Relaxed structures: P4/mbm KAlF4(001) on P4/mmm TlAlF4(001)

1 cell of KAlF4(001) on 2 of TlAlF4(001), with [010] along [110]; the film is strained by +2.9% and +2.9% in the plane and −0.9% along its normal. The learned potential PET-MAD placed the film on the substrate, for up to three pairs of terminations. DFT then relaxed up to 6 Å on each side of the interface, with the rest of the substrate held and the rest of the film rigid, and the same atoms of each slab alone.

The interface (12 Al, 48 F, 6 K and 6 Tl atoms), relaxed in r2SCAN+rVV10:
72
Lattice="3.623 3.623 0 -3.623 3.623 0 0 0 50.4" pbc="T T F"
Tl -3.619 3.625 7.294
F 1.804 1.823 8.183
F 1.816 5.413 8.184
Al -1.81 1.812 9.948
F -1.52 3.623 9.947
Al -1.81 5.435 9.948
F 0.002 5.756 9.94
F 0.002 1.495 9.957
F 1.514 3.623 9.982
F -1.814 1.827 11.715
F -1.799 5.423 11.714
Tl 0 0 13.084
Tl 0 3.623 13.084
F -1.812 1.812 14.444
F 1.811 1.812 14.444
Al -1.812 1.812 16.216
F 0 1.812 16.216
Al 1.811 1.812 16.216
F -1.812 3.623 16.216
F 1.812 3.623 16.216
F 0 5.434 16.216
F -1.812 1.812 17.988
F 1.811 1.812 17.988
Tl 0 0 19.347
Tl 0 3.623 19.347
F 1.719 5.371 20.711
F -1.72 5.497 20.712
F 0.012 1.487 22.356
F -1.489 3.611 22.39
Al -1.798 1.799 22.471
F 1.516 3.611 22.548
Al -1.8 5.421 22.472
F 0.013 5.737 22.587
F -1.692 1.848 24.226
F -1.887 5.342 24.229
K -0.014 7.118 25.405
Tl 0.003 3.521 25.642
F -1.571 1.655 26.86
F -2.037 5.164 26.863
F -0.004 5.559 28.327
F 1.499 3.451 28.533
Al -1.817 5.262 28.603
Al 1.808 5.264 28.601
F -1.505 3.452 28.672
F -0.005 1.339 28.874
F 1.586 5.251 30.34
F -1.615 5.359 30.341
K 0 3.483 31.64
K -0.001 7.106 31.64
F -1.806 5.299 32.918
F 1.811 5.296 32.918
F 0.002 1.315 34.671
F -1.451 3.484 34.672
F 1.455 3.485 34.677
Al -1.809 5.296 34.674
Al 1.813 5.296 34.674
F 0.002 5.655 34.678
F -1.812 5.294 36.431
F 1.817 5.298 36.431
K 0 3.483 37.709
K -0.001 7.106 37.709
F -1.814 5.301 39.001
F 1.799 5.301 39.003
F -0.008 1.383 40.746
F -1.497 3.487 40.754
F 1.482 3.487 40.759
Al -1.82 5.299 40.762
Al 1.804 5.299 40.764
F -0.008 5.589 40.757
F -1.829 5.298 42.523
F 1.804 5.296 42.525
K -0.014 3.49 43.106

The strained slab of P4/mbm KAlF4(001) alone (6 Al, 24 F and 6 K atoms), relaxed in r2SCAN+rVV10:
36
Lattice="3.623 3.623 0 -3.623 3.623 0 0 0 30.24" pbc="T T F"
K 0 7.112 6.725
F -1.819 5.309 7.277
F 1.805 5.292 7.277
F -0.006 1.351 9.041
F -1.526 3.489 9.039
Al -1.817 5.301 9.034
Al 1.806 5.3 9.034
F -0.006 5.627 9.044
F 1.512 3.489 9.061
F -1.816 5.29 10.794
F 1.808 5.309 10.793
K 0 3.483 12.084
K -0.001 7.106 12.084
F -1.806 5.299 13.363
F 1.811 5.296 13.363
F 0.002 1.315 15.115
F -1.451 3.484 15.116
F 1.455 3.485 15.121
Al -1.809 5.296 15.119
Al 1.813 5.296 15.119
F 0.002 5.655 15.122
F -1.812 5.294 16.875
F 1.817 5.298 16.875
K 0 3.483 18.153
K -0.001 7.106 18.153
F -1.814 5.301 19.445
F 1.799 5.301 19.447
F -0.008 1.383 21.19
F -1.497 3.487 21.199
F 1.482 3.487 21.203
Al -1.82 5.299 21.206
Al 1.804 5.299 21.208
F -0.008 5.589 21.201
F -1.829 5.298 22.967
F 1.804 5.296 22.969
K -0.014 3.49 23.551
